Relaxed surfaces of La11Ni4Ag9 (Cmmm)

Miller indices refer to the conventional cell with roughly a = 14.7 Å, b = 21.9 Å, c = 3.8 Å. A slab's termination, or an adsorbate's site, needn't be the most stable one. Unless it was free, the lattice is the bulk crystal's, which may come from another functional.

A (110) slab (18 Ag, 22 La and 8 Ni atoms), relaxed in r2SCAN+rVV10:
48
Lattice="3.7479 0 0 0 26.0394 0 0 0 27.6516" pbc="T T F"
La 0 25.641 7.852
La 0 8.086 8.669
La 0 20.861 8.703
Ag 1.874 23.437 8.901
Ag 1.874 10.782 9.027
La 0 3.096 9.653
Ag 1.874 5.723 9.759
La 0 16.001 9.851
Ag 1.874 18.57 9.932
Ag 1.874 0.139 10.232
Ag 1.874 13.236 10.487
Ni 1.874 8.468 10.607
Ni 1.874 21.294 10.686
La 0 23.541 11.502
La 0 10.588 11.613
Ag 1.874 3.967 12.109
La 0 6.737 12.185
Ag 1.874 16.899 12.328
La 0 19.689 12.349
La 0 1.09 12.628
La 0 14.1 12.912
Ni 1.874 25.052 13.199
Ni 1.874 12.001 13.323
Ag 1.874 9.022 13.826
Ag 1.874 22.041 13.826
Ni 1.874 6.042 14.328
Ni 1.874 19.031 14.452
La 0 3.943 14.739
La 0 16.953 15.024
Ag 1.874 1.144 15.324
La 0 24.393 15.303
La 0 11.306 15.467
Ag 1.874 14.076 15.543
La 0 7.455 16.039
La 0 20.541 16.15
Ni 1.874 9.575 17.044
Ni 1.874 22.788 16.965
Ag 1.874 4.807 17.165
Ag 1.874 17.904 17.42
Ag 1.874 25.513 17.72
La 0 2.042 17.8
Ag 1.874 12.32 17.892
La 0 14.947 17.998
Ag 1.874 7.261 18.624
Ag 1.874 20.646 18.751
La 0 23.221 18.948
La 0 9.957 18.983
La 0 18.442 19.799

A (151) slab (36 Ag, 44 La and 16 Ni atoms), relaxed in r2SCAN+rVV10 with the first 38 atoms held:
96
Lattice="14.9086 0 0 5.0989 14.1316 0 0 0 26.2099" pbc="T T F"
Ag 12.999 13.103 10.974
La 8.868 2.041 11.257
La 14.909 10.431 11.332
La 18.483 11.715 11.468
Ag 15.876 13.582 11.547
Ag 10.43 5.159 11.702
La 7.925 7.148 11.714
Ag 15.38 7.148 11.714
Ag 5.421 9.137 11.726
Ag 14.883 0.713 11.881
La 12.276 2.581 11.96
La 15.851 3.865 12.096
La 6.983 12.254 12.171
Ag 2.852 1.193 12.454
Ag 9.488 9.815 12.536
La 12.198 7.86 12.565
Ni 13.276 5.134 12.687
Ni 12.334 10.789 12.685
La 10.392 12.851 12.826
La 4.517 3.772 13.384
Ni 2.574 5.835 13.525
Ni 16.541 11.49 13.523
La 17.619 8.763 13.645
Ag 5.421 6.809 13.674
Ag 6.958 1.299 13.756
La 7.925 4.369 14.039
La 13.966 12.759 14.114
La 17.541 14.043 14.25
Ag 9.835 1.779 14.329
Ag 9.488 7.487 14.484
La 6.983 9.476 14.496
Ag 14.438 9.476 14.496
Ag 4.479 11.465 14.508
Ag 13.941 3.041 14.663
La 11.334 4.909 14.742
La 14.909 6.193 14.878
La 0.942 0.451 14.953
Ag 1.91 3.521 15.236
La 11.25 13.475 7.757
La 4.621 4.282 8.134
Ni 4.6 1.325 8.371
Ag 7.24 2.269 8.436
Ni 3.394 6.908 8.435
Ag 13.859 11.143 8.383
La 9.706 0.006 8.626
La 15.713 8.17 8.604
La 4.331 9.532 8.557
La 8.846 5.029 8.88
Ag 16.66 11.465 8.919
La 13.229 0.387 9.092
Ag 11.223 2.885 9.129
Ag 6.182 6.976 9.084
Ag 16.417 4.903 9.178
La 1.884 1.486 9.302
Ag 5.939 12.41 9.281
La 7.952 9.865 9.521
Ag 8.877 12.965 9.635
La 13.127 5.504 9.782
Ag 10.519 7.538 9.883
Ni 14.263 2.679 9.986
Ni 13.408 8.338 10.038
La 11.331 10.546 10.038
Ni 3.513 3.43 10.582
Ni 17.481 9.187 10.597
La 5.424 1.433 10.75
Ag 6.381 4.472 10.774
La 3.647 6.472 10.94
La 11.261 10.152 15.27
Ag 8.527 12.152 15.436
La 4.385 1.059 15.459
Ni 12.337 7.437 15.613
Ni 11.395 13.194 15.628
La 3.577 6.078 16.172
Ni 16.41 8.285 16.172
Ni 15.554 13.945 16.223
Ag 4.389 9.085 16.327
La 16.691 11.119 16.428
Ag 6.032 3.658 16.575
La 6.957 6.759 16.689
La 7.926 1.006 16.908
Ag 8.97 4.213 16.929
Ag 13.4 11.72 17.032
La 11.489 2.104 17.118
Ag 8.727 9.647 17.125
Ag 18.594 13.739 17.081
Ag 13.157 5.159 17.291
La 6.063 11.595 17.33
La 15.013 2.486 17.583
La 14.104 8.453 17.606
La 10.578 7.092 17.653
Ag 2.57 0.223 17.774
Ni 5.21 1.167 17.839
Ag 15.958 5.481 17.827
Ni 11.515 9.716 17.775
La 10.288 12.342 18.076
La 3.659 3.149 18.453

A (010) slab (9 Ag, 11 La and 4 Ni atoms), relaxed in r2SCAN+rVV10:
24
Lattice="3.7479 0 0 0 14.4299 0 0 0 30.0697" pbc="T T F"
La 0 0 8.2
Ag 1.874 1.485 10.143
Ag 1.874 12.945 10.143
La 0 3.752 11.328
La 0 10.678 11.328
La 0 0 12.319
Ni 1.874 2.338 12.789
Ni 1.874 12.091 12.789
Ag 1.874 5.022 13.594
Ag 1.874 9.408 13.594
Ag 1.874 0 15.035
La 0 2.764 15.035
La 0 7.215 15.035
La 0 11.666 15.035
Ag 1.874 5.022 16.476
Ag 1.874 9.408 16.476
Ni 1.874 2.338 17.28
Ni 1.874 12.091 17.28
La 0 0 17.75
La 0 3.752 18.741
La 0 10.678 18.741
Ag 1.874 1.485 19.927
Ag 1.874 12.945 19.927
La 0 0 21.87

A (401) slab (36 Ag, 44 La and 16 Ni atoms), relaxed in r2SCAN+rVV10 with the first 46 atoms held:
96
Lattice="15.0233 0 0 -0.6134 15.0108 0 0 0 25.3185" pbc="T T F"
La 12.29 12.802 11.137
Ag 13.854 0.974 11.505
Ni 8.661 5.89 11.453
Ag 14.361 7.679 11.49
Ni 5.531 8.894 11.453
Ag 0.408 13.883 11.505
Ag 7.087 14.663 11.49
La 1.87 1.948 11.719
La 8.072 3.123 11.657
La 14.28 4.457 11.719
La 11.068 7.54 11.719
La 2.791 8.193 11.657
La 7.082 11.367 11.719
La 3.87 14.45 11.719
La 10.691 0.773 11.781
La 0.336 10.714 11.781
Ag 4.909 2.922 11.933
Ag 11.063 4.244 11.947
Ag 2.719 5.024 11.933
Ag 3.789 11.227 11.947
Ni 12.618 10.012 11.985
Ni 9.489 13.017 11.985
La 5.86 6.105 12.3
Ag 8.14 8.479 13.018
La 10.42 10.854 13.736
Ni 6.791 3.942 14.052
Ag 12.491 5.731 14.089
Ni 3.661 6.947 14.052
Ag 13.561 11.935 14.104
Ag 5.217 12.715 14.089
Ag 11.371 14.037 14.104
La 0 0 14.318
La 6.202 1.175 14.256
La 12.41 2.509 14.318
La 9.198 5.592 14.318
La 0.921 6.245 14.256
La 5.212 9.419 14.318
La 2 12.502 14.318
La 13.489 8.766 14.38
La 8.208 13.836 14.38
Ag 3.039 0.974 14.532
Ag 9.193 2.296 14.546
Ag 0.849 3.076 14.532
Ag 1.919 9.279 14.546
Ni 10.748 8.064 14.584
Ni 7.619 11.069 14.584
Ag 12.089 12.593 8.177
La 14.271 14.866 8.67
La 9.807 5.079 9.043
La 4.674 10.007 9.043
Ag 3.044 0.744 9.141
La 6.271 1.237 9.14
Ag 9.473 1.6 9.096
La 12.466 2.612 9.095
Ag 0.619 3.071 9.141
La 3.733 3.889 9.143
La 0.98 6.316 9.14
Ag 1.212 9.53 9.096
La 12.912 9.479 9.094
La 2.101 12.562 9.095
La 8.944 13.288 9.094
Ni 10.602 7.818 9.211
Ni 7.379 10.912 9.211
Ni 12.146 0.026 9.437
Ni -0.47 12.137 9.437
Ag 6.679 4.848 9.474
Ag 12.793 6.133 9.462
Ag 4.571 6.872 9.474
Ag 5.605 13.033 9.462
La 7.776 8.1 9.714
Ag 10.026 10.444 10.352
La 3.996 4.163 14.812
Ag 6.28 6.542 15.606
La 8.504 8.858 16.324
Ni 4.808 1.888 16.485
Ni 1.691 4.881 16.485
Ag 10.654 3.931 16.586
Ag 11.711 10.088 16.564
Ag 3.493 10.806 16.586
Ag 9.601 12.113 16.564
Ni 8.869 6.029 16.824
Ni 5.662 9.108 16.824
Ag 7.418 0.352 16.938
La 10.673 0.725 16.861
Ag 13.996 1.192 16.927
La 7.315 3.667 16.899
La 14.159 4.364 16.916
Ag 0.049 7.427 16.938
La 3.365 7.459 16.899
La 0.288 10.693 16.861
La 12.541 13.063 16.894
Ag 0.619 14.033 16.927
La 3.782 14.326 16.916
La 11.604 6.956 16.989
La 6.476 11.878 16.989
La 2.2 2.292 17.392

A (110) slab (9 Ag, 11 La and 4 Ni atoms), relaxed in r2SCAN+rVV10 with the first 10 atoms held:
24
Lattice="3.7479 0 0 0 13.0197 0 0 0 26.7486" pbc="T T F"
La 0 10.573 11.495
Ag 1.874 4.001 12.269
La 0 6.722 12.295
La 0 1.095 12.78
Ni 1.874 12.031 13.219
Ag 1.874 9.022 13.826
Ni 1.874 6.012 14.433
La 0 3.928 14.872
Ag 1.874 1.022 15.383
La 0 11.321 15.357
La 0 12.733 7.917
La 0 7.965 8.653
Ag 1.874 10.517 8.89
La 0 3.072 9.808
Ag 1.874 5.675 9.872
Ag 1.874 0.201 10.33
Ni 1.874 8.37 10.649
La 0 7.486 16.089
Ni 1.874 9.646 16.997
Ag 1.874 4.831 17.28
La 0 1.926 17.841
Ag 1.874 12.387 17.793
Ag 1.874 7.36 18.664
La 0 10.078 18.94

A (130) slab (36 Ag, 44 La and 16 Ni atoms), relaxed in r2SCAN+rVV10 with the first 30 atoms held:
96
Lattice="3.7479 0 0 0 48.413 0 0 0 28.5611" pbc="T T F"
La 0 4.788 12.747
La 0 12.814 12.661
La 0 28.994 12.747
La 0 37.02 12.661
Ag 1.874 7.38 12.994
La 0 20.259 13.027
Ag 1.874 31.586 12.994
La 0 44.465 13.027
Ni 1.874 14.841 13.314
Ag 1.874 23.008 13.348
Ni 1.874 39.047 13.314
Ag 1.874 47.214 13.348
La 0 1.622 14.29
La 0 9.682 14.271
Ag 1.874 17.755 14.281
La 0 25.829 14.29
La 0 33.888 14.271
Ag 1.874 41.962 14.281
Ag 1.874 12.503 15.213
Ni 1.874 20.669 15.247
Ag 1.874 36.709 15.213
Ni 1.874 44.876 15.247
La 0 15.251 15.534
La 0 39.458 15.534
Ag 1.874 3.924 15.567
Ag 1.874 28.131 15.567
La 0 6.516 15.814
La 0 30.722 15.814
La 0 22.696 15.9
La 0 46.903 15.9
La 0 14.89 7.983
La 0 39.2 7.984
Ag 1.874 6.79 8.242
Ag 1.874 1.409 8.773
Ag 1.874 25.58 8.799
Ni 1.874 9.357 9.021
La 0 4.078 9.136
La 0 11.301 9.056
Ag 1.874 16.929 9.227
La 0 28.194 9.225
Ni 1.874 33.808 9.2
La 0 35.645 9.155
Ag 1.874 41.214 9.236
La 0 43.745 9.249
La 0 19.465 9.254
Ag 1.874 14.064 10.35
La 0 31.948 10.289
Ag 1.874 38.342 10.358
La 0 7.873 10.496
Ni 1.874 5.463 10.676
Ni 1.874 29.645 10.681
Ag 1.874 21.563 10.767
Ag 1.874 45.823 10.773
La 0 24.117 10.939
La 0 48.38 10.945
Ni 1.874 18.826 11.203
Ni 1.874 43.088 11.2
Ag 1.874 2.571 11.446
Ag 1.874 26.723 11.51
Ag 1.874 10.263 11.635
Ag 1.874 34.365 11.733
La 0 16.523 11.819
La 0 40.755 11.821
La 0 18.962 16.74
La 0 43.194 16.742
Ag 1.874 25.351 16.828
Ag 1.874 1.041 16.926
Ag 1.874 8.733 17.115
Ag 1.874 32.994 17.051
Ni 1.874 16.629 17.361
Ni 1.874 40.89 17.358
La 0 11.337 17.616
La 0 35.6 17.622
Ag 1.874 13.894 17.788
Ag 1.874 38.153 17.794
Ni 1.874 5.841 17.885
Ni 1.874 30.071 17.88
La 0 3.43 18.065
Ag 1.874 21.375 18.203
Ag 1.874 45.653 18.211
La 0 27.769 18.273
La 0 15.971 19.312
Ag 1.874 18.503 19.325
La 0 31.523 19.336
La 0 40.251 19.307
Ag 1.874 42.787 19.334
La 0 7.226 19.425
La 0 24.071 19.406
Ni 1.874 25.909 19.361
La 0 0.002 19.505
Ni 1.874 1.946 19.54
Ag 1.874 9.894 19.788
Ag 1.874 34.137 19.762
Ag 1.874 4.513 20.319
La 0 20.517 20.577
La 0 44.826 20.578

A (421) slab (45 Ag, 55 La and 20 Ni atoms), relaxed in r2SCAN+rVV10 with the first 45 atoms held:
120
Lattice="13.5484 0 0 1.717 17.1168 0 0 0 28.1759" pbc="T T F"
Ag 10.225 2.144 11.757
Ag 5.4 0.062 11.891
Ag 12.429 8.203 12.067
La 9.631 9.771 12.107
La 2.09 1.131 12.227
La 6.689 13.988 12.176
Ni 9.766 6.941 12.256
La 11.916 4.954 12.376
Ag 3.368 15.105 12.459
La 13.951 16.648 12.455
Ni 13.117 2.311 12.774
Ag 6.642 10.544 12.875
La 3.791 11.985 13.021
Ag 14.488 13.426 13.167
Ni 6.295 4.542 13.268
La 7.178 7.322 13.586
Ag 4.213 8.865 13.583
La 7.496 1.899 13.665
La 3.775 5.723 13.814
Ni 11.364 17.029 13.785
La 14.441 9.982 13.866
La 11.499 14.199 13.935
Ag 8.7 15.767 13.974
Ag 14.013 6.791 14.15
Ag 9.188 4.71 14.284
Ag 4.363 2.628 14.419
Ag 11.393 10.769 14.595
La 8.594 12.336 14.634
La 5.652 16.554 14.703
La 1.053 3.696 14.755
Ni 8.729 9.507 14.784
La 10.88 7.52 14.904
Ag 0.614 0.554 14.986
La 11.197 2.097 14.982
Ni 12.08 4.877 15.301
Ag 5.605 13.11 15.402
La 2.754 14.551 15.548
Ag 13.451 15.992 15.694
Ni 5.259 7.108 15.795
La 6.142 9.888 16.114
Ag 3.177 11.431 16.11
La 6.459 4.465 16.192
Ni 8.61 2.478 16.313
La 2.738 8.289 16.342
La 13.404 12.548 16.393
La 6.205 7.004 8.032
Ag 8.838 5.195 8.071
Ag 3.118 7.865 8.503
La 5.877 0.773 8.685
La 9.364 2.129 8.651
Ag 6.333 3.959 8.709
La 2.961 4.852 8.737
La 13.73 9.352 8.667
La 11.174 13.919 8.655
Ni 10.096 16.58 8.664
Ag 10.806 10.698 9.174
Ni 13.279 11.912 9.152
Ag 2.635 1.759 9.282
La 10.542 7.342 9.543
Ag 8.111 14.791 9.464
Ag 12.92 16.623 9.499
Ag 13.342 5.757 9.6
La 7.641 11.47 9.585
La 4.751 15.791 9.627
La 12.978 2.408 9.842
Ni 10.807 4.25 9.794
La 1.483 14.02 9.941
Ag 4.565 12.648 10.124
Ni 2.377 16.751 10.332
Ag 7.568 8.106 10.497
La 4.75 9.493 10.534
Ni 7.35 1.957 10.627
Ag 1.907 10.89 10.685
Ag 5.21 6.293 10.883
La 8.254 4.773 11.125
Ni 12.462 14.349 11.117
La 10.233 16.427 11.216
La 4.84 3.164 11.293
La 1.83 7.389 11.347
Ag 9.712 13.125 11.355
Ag 1.522 4.199 11.489
La 12.537 11.612 11.579
La 10.502 16.798 16.496
Ag 6.012 1.252 16.734
Ag 8.06 7.297 16.819
Ag 13.035 9.383 16.874
Ag 3.31 5.207 17.044
La 7.584 14.896 16.995
La 2.935 1.945 17.066
La 13.561 6.26 17.238
Ag 10.388 13.343 17.172
La 10.121 4.678 17.392
La 9.856 10.053 17.351
Ni 7.657 12.145 17.452
Ag 13.115 3.168 17.634
Ag 4.617 15.647 17.88
Ni 11.015 7.441 17.963
Ag 10.824 1.383 18.077
La 0.135 0.103 18.152
Ni 4.192 9.792 18.223
Ag 1.98 13.941 18.442
La 5.081 12.518 18.615
Ni 7.505 5.19 18.651
La 5.325 6.996 18.753
Ag 5.002 3.553 18.894
La 12.463 14.972 18.883
La 1.821 10.687 18.962
La 7.932 2.312 19.099
Ag 7.186 9.84 19.072
Ag 11.992 11.634 19.078
Ag 2.087 7.456 19.278
Ni 6.85 14.696 19.418
Ag 9.328 15.914 19.389
La 1.838 4.203 19.622
La 4.721 0.168 19.715
Ag 12.118 5.318 19.734
La 8.984 7.103 19.922
Ni 9.923 9.787 19.901
La 8.955 12.594 19.873
La 12.43 8.553 19.954

A (061) slab (36 Ag, 44 La and 16 Ni atoms), relaxed in r2SCAN+rVV10 with the first 46 atoms held:
96
Lattice="14.4299 0 0 -7.2149 15.6166 0 0 0 25.3553" pbc="T T F"
La 0 13.699 11.11
Ag 2.101 0.296 11.514
Ag 12.329 0.296 11.514
Ni 5.042 5.553 11.46
Ni 9.388 5.553 11.46
Ag -1.486 10.768 11.45
Ag 1.486 10.768 11.45
La 0 2.698 11.722
La 4.415 2.698 11.722
La 10.015 2.698 11.722
La -3.522 7.937 11.687
La 0 7.911 11.714
La 3.522 7.937 11.687
La 7.215 13.102 11.729
La -3.693 13.076 11.756
La 3.693 13.076 11.756
Ag -2.101 5.101 11.929
Ag 2.101 5.101 11.929
Ag 5.729 10.245 11.993
Ag 8.701 10.245 11.993
Ni -2.173 15.46 11.983
Ni 2.173 15.46 11.983
La 7.215 7.314 12.333
Ag 7.215 4.048 13.022
La 7.215 0.781 13.711
Ag 2.101 2.994 14.115
Ag 12.329 2.994 14.115
Ni 5.042 8.251 14.061
Ni 9.388 8.251 14.061
Ag -1.486 13.467 14.051
Ag 1.486 13.467 14.051
La 0 0.184 14.33
La 0 5.397 14.323
La 4.415 5.397 14.323
La 10.015 5.397 14.323
La -3.522 10.636 14.288
La 0 10.61 14.315
La 3.522 10.636 14.288
La 3.522 0.158 14.357
La 10.908 0.158 14.357
Ag -2.101 7.799 14.53
Ag 2.101 7.799 14.53
Ni 5.042 2.542 14.584
Ni 9.388 2.542 14.584
Ag -5.729 12.943 14.594
Ag 5.729 12.943 14.594
Ag 0 14 8.155
La 0 10.839 8.61
La 3.653 5.341 9.027
La 10.776 5.341 9.027
La -3.647 10.548 8.994
La 3.647 10.548 8.994
La 4.431 0.022 9.107
La 9.999 0.022 9.107
La 0 0.241 9.076
Ag -1.554 7.954 9.053
Ag 1.554 7.954 9.053
Ni 4.999 2.809 9.228
Ni 9.431 2.809 9.228
Ag -5.238 13.337 9.164
Ag 5.238 13.337 9.164
La 0 5.078 9.32
La 7.215 10.614 9.277
Ag 2.23 2.522 9.443
Ag 12.199 2.522 9.443
Ni -2.084 12.588 9.42
Ni 2.084 12.588 9.42
Ag 5.771 7.742 9.52
Ag 8.659 7.742 9.52
La 7.215 4.597 9.74
Ag 7.215 1.349 10.331
La 7.215 9.986 14.873
Ag 7.215 6.694 15.636
La 7.215 3.489 16.316
Ag 5.774 0.342 16.527
Ag 8.656 0.342 16.527
Ni -5.048 11.108 16.515
Ni 5.048 11.108 16.515
Ag -2.236 5.576 16.602
Ag 2.236 5.576 16.602
La 0 3.006 16.692
Ni 4.997 5.299 16.814
Ni 9.432 5.299 16.814
La 0 13.081 16.764
La 4.43 8.066 16.896
La 10 8.066 16.896
Ag -2.026 10.386 16.895
Ag 2.026 10.386 16.895
Ag 1.496 0.054 17.005
Ag 12.934 0.054 17.005
La 3.642 2.727 17.001
La 10.788 2.727 17.001
La 0 7.876 16.955
La -3.568 13.207 17.025
La 3.568 13.207 17.025
La 7.215 12.632 17.43

A (120) slab (27 Ag, 33 La and 12 Ni atoms), relaxed in r2SCAN+rVV10 with the first 26 atoms held:
72
Lattice="3.7479 0 0 0 36.0931 0 0 0 28.5533" pbc="T T F"
La 0 16.387 12.067
La 0 7.428 12.153
Ag 1.874 23.047 12.419
La 0 20.285 12.595
La 0 25.991 12.841
Ni 1.874 5.334 12.983
Ag 1.874 9.985 13.083
La 0 31.079 13.465
La 0 12.895 13.568
Ag 1.874 28.485 13.685
Ni 1.874 15.006 13.847
Ag 1.874 2.591 14.229
La 0 0 14.277
Ag 1.874 18.047 14.277
Ag 1.874 33.502 14.325
Ni 1.874 21.087 14.706
Ag 1.874 7.608 14.868
La 0 23.198 14.985
La 0 5.014 15.089
Ag 1.874 26.108 15.471
Ni 1.874 30.759 15.57
La 0 10.102 15.713
La 0 15.808 15.958
Ag 1.874 13.046 16.134
La 0 28.665 16.4
La 0 19.706 16.486
Ag 1.874 10.763 8.201
La 0 32.114 8.309
La 0 7.871 8.36
La 0 13.731 8.501
Ni 1.874 30.208 8.659
La 0 1.32 8.794
La 0 18.731 9.032
Ag 1.874 34.726 9.056
Ag 1.874 16.155 9.412
Ni 1.874 3.079 9.68
La 0 23.594 9.878
Ag 1.874 5.711 10.067
Ni 1.874 8.596 10.143
Ag 1.874 21.1 10.112
Ag 1.874 26.174 10.331
La 0 28.9 10.281
La 0 10.865 10.643
Ag 1.874 31.677 10.863
Ni 1.874 18.472 11.032
Ag 1.874 13.778 11.088
Ag 1.874 0.824 11.44
La 0 34.268 11.532
La 0 3.47 11.724
La 0 32.623 16.829
La 0 1.826 17.021
Ag 1.874 35.269 17.113
Ni 1.874 17.621 17.521
Ag 1.874 22.315 17.466
Ag 1.874 4.417 17.691
La 0 25.228 17.91
Ag 1.874 9.92 18.223
La 0 7.193 18.272
Ag 1.874 14.993 18.442
Ni 1.874 27.497 18.41
Ag 1.874 30.382 18.486
La 0 12.499 18.675
Ni 1.874 33.014 18.873
Ag 1.874 19.938 19.142
Ag 1.874 1.367 19.498
La 0 17.362 19.521
La 0 34.773 19.759
Ni 1.874 5.885 19.894
La 0 22.362 20.052
La 0 3.98 20.244
La 0 28.222 20.193
Ag 1.874 25.331 20.353

A (120) slab (45 Ag, 55 La and 20 Ni atoms), relaxed in r2SCAN+rVV10 with the first 26 atoms held:
120
Lattice="3.7479 0 0 0 36.0931 0 0 0 37.2191" pbc="T T F"
La 0 28.665 16.4
La 0 19.706 16.486
Ag 1.874 35.325 16.752
La 0 32.563 16.928
La 0 2.176 17.173
Ni 1.874 17.612 17.316
Ag 1.874 22.263 17.415
La 0 7.263 17.798
La 0 25.173 17.901
Ag 1.874 4.669 18.018
Ni 1.874 27.284 18.18
La 0 12.278 18.61
Ag 1.874 14.869 18.562
Ag 1.874 30.324 18.61
Ag 1.874 9.686 18.657
Ni 1.874 33.364 19.039
Ag 1.874 19.886 19.201
La 0 35.476 19.318
La 0 17.292 19.422
Ag 1.874 2.292 19.804
Ni 1.874 6.943 19.903
La 0 22.379 20.046
La 0 28.085 20.291
Ag 1.874 25.323 20.467
La 0 4.849 20.733
La 0 31.983 20.819
Ag 1.874 10.727 8.211
La 0 32.102 8.348
La 0 7.834 8.432
La 0 13.708 8.476
Ni 1.874 30.227 8.765
La 0 1.364 8.86
La 0 18.715 8.978
Ag 1.874 34.739 9.06
Ag 1.874 16.145 9.366
Ni 1.874 3.108 9.757
La 0 23.572 9.79
Ag 1.874 21.074 10.071
Ag 1.874 5.725 10.161
Ni 1.874 8.59 10.205
La 0 28.826 10.268
Ag 1.874 26.09 10.38
La 0 10.857 10.653
Ag 1.874 31.707 10.915
Ag 1.874 13.786 11.042
Ni 1.874 18.451 10.977
Ag 1.874 0.866 11.494
La 0 34.296 11.545
La 0 3.505 11.811
La 0 16.39 12.043
La 0 7.457 12.245
Ag 1.874 23.075 12.287
La 0 20.222 12.566
La 0 25.983 12.885
Ni 1.874 5.35 13.084
Ag 1.874 10.032 13.121
La 0 31.019 13.448
La 0 12.928 13.502
Ag 1.874 28.467 13.523
Ni 1.874 15.034 13.842
La 0 0.033 14.246
Ag 1.874 2.631 14.346
Ag 1.874 18.02 14.303
Ag 1.874 33.484 14.321
Ni 1.874 21.024 14.695
Ag 1.874 7.664 14.927
La 0 23.137 14.922
La 0 5.072 15.171
Ag 1.874 26.119 15.475
Ni 1.874 30.79 15.533
La 0 10.148 15.744
La 0 15.802 15.958
Ag 1.874 13.053 16.104
Ag 1.874 11.503 21.116
La 0 8.753 21.261
La 0 14.407 21.475
Ni 1.874 29.858 21.686
Ag 1.874 34.53 21.744
La 0 19.484 22.048
La 0 1.418 22.297
Ag 1.874 16.891 22.292
Ni 1.874 3.531 22.524
Ag 1.874 6.535 22.916
Ag 1.874 21.924 22.873
Ag 1.874 27.164 22.898
La 0 24.522 22.973
Ni 1.874 9.521 23.377
La 0 11.627 23.717
Ag 1.874 32.181 23.696
La 0 29.629 23.771
Ag 1.874 14.523 24.098
Ni 1.874 19.205 24.136
La 0 34.665 24.334
La 0 4.333 24.653
Ag 1.874 1.48 24.932
La 0 17.098 24.974
La 0 8.165 25.176
La 0 21.05 25.408
Ag 1.874 23.689 25.725
La 0 26.352 25.674
Ni 1.874 6.104 26.242
Ag 1.874 10.769 26.177
Ag 1.874 28.941 26.304
La 0 13.698 26.566
Ag 1.874 34.558 26.839
Ni 1.874 15.965 27.014
La 0 31.823 26.951
Ag 1.874 3.481 27.148
Ag 1.874 18.83 27.058
La 0 0.983 27.429
Ni 1.874 21.447 27.462
Ag 1.874 8.41 27.853
La 0 5.84 28.241
Ag 1.874 25.91 28.159
La 0 23.191 28.359
Ni 1.874 30.421 28.454
La 0 10.847 28.743
La 0 16.721 28.787
La 0 28.546 28.871
Ag 1.874 13.828 29.008

A (421) slab (45 Ag, 55 La and 20 Ni atoms), relaxed in r2SCAN+rVV10 with the first 44 atoms held:
120
Lattice="13.5484 0 0 1.717 17.1168 0 0 0 28.1312" pbc="T T F"
Ag 6.565 1.35 11.921
La 3.767 2.917 11.961
La 0.825 7.135 12.03
Ni 3.902 0.088 12.11
La 11.491 11.394 12.081
La 7.769 15.218 12.231
Ag 11.052 8.252 12.313
La 8.087 9.794 12.309
Ni 8.97 12.575 12.628
Ag 0.778 3.69 12.729
La 11.475 5.132 12.875
Ag 8.624 6.573 13.021
Ni 2.148 14.806 13.122
La 1.314 0.469 13.441
Ag 11.898 2.012 13.437
La 3.349 12.163 13.519
Ni 5.5 10.176 13.639
La 8.577 3.129 13.72
La 13.176 15.986 13.668
La 5.635 7.346 13.789
Ag 2.836 8.914 13.828
Ag 9.865 17.055 14.004
Ag 5.041 14.973 14.139
Ag 13.764 12.891 14.273
Ag 5.529 3.916 14.449
La 2.73 5.483 14.488
Ni 2.865 2.654 14.638
La 13.336 9.701 14.557
La 10.454 13.96 14.609
La 5.015 0.667 14.758
Ag 10.015 10.818 14.84
La 7.05 12.36 14.837
Ni 7.933 15.141 15.155
Ag 13.289 6.256 15.256
La 10.438 7.698 15.402
Ag 7.587 9.139 15.548
Ni 12.943 0.255 15.649
La 13.826 3.035 15.968
Ag 10.861 4.578 15.964
La 2.312 14.728 16.047
La 10.422 1.435 16.196
La 7.54 5.695 16.247
Ni 4.463 12.742 16.167
La 4.598 9.912 16.316
La 0.257 0.102 7.953
Ag 10.766 1.026 8.372
La 1.794 11.092 8.431
La 5.277 7.099 8.529
Ni 4.314 9.921 8.53
La 5.207 12.641 8.468
La 7.801 2.465 8.589
Ag 2.175 14.232 8.579
La 12.373 15.121 8.594
Ag 4.922 3.82 9.024
Ni 7.396 5.069 9.017
Ag 12.086 12.023 9.136
Ag 2.251 8.024 9.337
Ag 7.013 9.847 9.343
La 4.63 0.349 9.396
La 1.801 4.656 9.435
La 12.446 8.939 9.465
Ag 9.21 16.012 9.466
La 8.867 12.645 9.687
La 9.154 7.188 9.788
Ni 6.748 14.506 9.762
Ag 12.251 5.804 9.979
Ni 10.074 9.908 10.187
Ag 1.714 1.238 10.33
La 12.447 2.654 10.384
Ni 3.228 12.248 10.433
Ag 9.585 4.046 10.534
Ag 14.609 16.566 10.796
Ni 6.588 7.529 10.953
La 4.086 15.042 10.997
La 4.365 9.622 11.076
La 9.542 0.548 11.225
Ag 3.839 6.319 11.221
La 14.25 13.429 11.156
La 6.654 4.783 11.426
Ag 10.933 14.467 11.355
Ag 1.202 10.3 11.55
Ag 6.124 12.407 11.595
Ag 1.868 11.513 16.598
Ag 2.201 0.442 16.673
Ag 7.16 2.531 16.735
La 1.654 8.056 16.843
Ag 12.69 15.45 16.927
La 12.389 12.19 16.996
Ag 4.495 6.513 17.061
La 9.413 16.525 17.091
La 3.981 3.205 17.194
La 5.979 14.942 17.245
Ni 1.766 5.313 17.323
Ag 8.987 13.426 17.524
Ni 5.139 0.598 17.808
Ag 12.279 8.874 17.926
La 9.368 10.268 17.921
Ag 6.616 11.68 17.903
Ni 11.863 2.925 18.084
Ag 9.675 7.052 18.297
La 12.744 5.662 18.473
Ni 3.357 15.454 18.51
La 13.01 0.152 18.603
La 9.49 3.836 18.82
La 6.598 8.044 18.807
Ag 14.412 13.863 18.773
Ag 1.32 2.977 18.923
Ag 6.128 4.753 18.926
La 3.791 12.587 18.961
Ag 9.8 0.671 19.14
Ni 1.015 7.714 19.248
Ag 3.569 8.881 19.206
La 11.195 14.609 19.601
Ag 7.947 15.582 19.588
Ni 4.061 2.896 19.745
La 14.416 10.334 19.719
La 3.116 0.234 19.783
La 6.571 1.672 19.812
La 3.1 5.681 19.764
Ag 11.54 11.488 19.81
